Relaxed structures from a DFT study of anatase TiO2; (112) film at +3% biaxial strain

They can include metastable forms, forms that only their symmetry keeps from distorting, and reference structures, such as a clean host or a free molecule. Many lattices were held, and may come from another functional. Learned potentials proposed many of the starting structures, and made any amorphous part.

A crystal, started in the anatase structure (TiO2), relaxed in PBEsol while clamped as a (112) film:
{"group": "C2/c", "cell": {"a": 5.209, "b": 5.491, "c": 5.402, "beta": 115.88}, "sites": [["O", "8f", 0.2089, 0.1159, 0.1596], ["Ti", "4e", 0, 0.1337, 0.75]]}

A crystal, started in the anatase structure (TiO2), relaxed in r2SCAN+rVV10 while clamped as a (112) film:
{"group": "C2/c", "cell": {"a": 5.22, "b": 5.499, "c": 5.389, "beta": 115.99}, "sites": [["O", "8f", 0.209, 0.1163, 0.1608], ["Ti", "4e", 0, 0.1347, 0.75]]}

A crystal, started in the anatase structure (TiO2), relaxed in LDA while clamped as a (112) film:
{"group": "C2/c", "cell": {"a": 5.167, "b": 5.451, "c": 5.348, "beta": 115.89}, "sites": [["O", "8f", 0.2094, 0.1157, 0.1604], ["Ti", "4e", 0, 0.1347, 0.75]]}
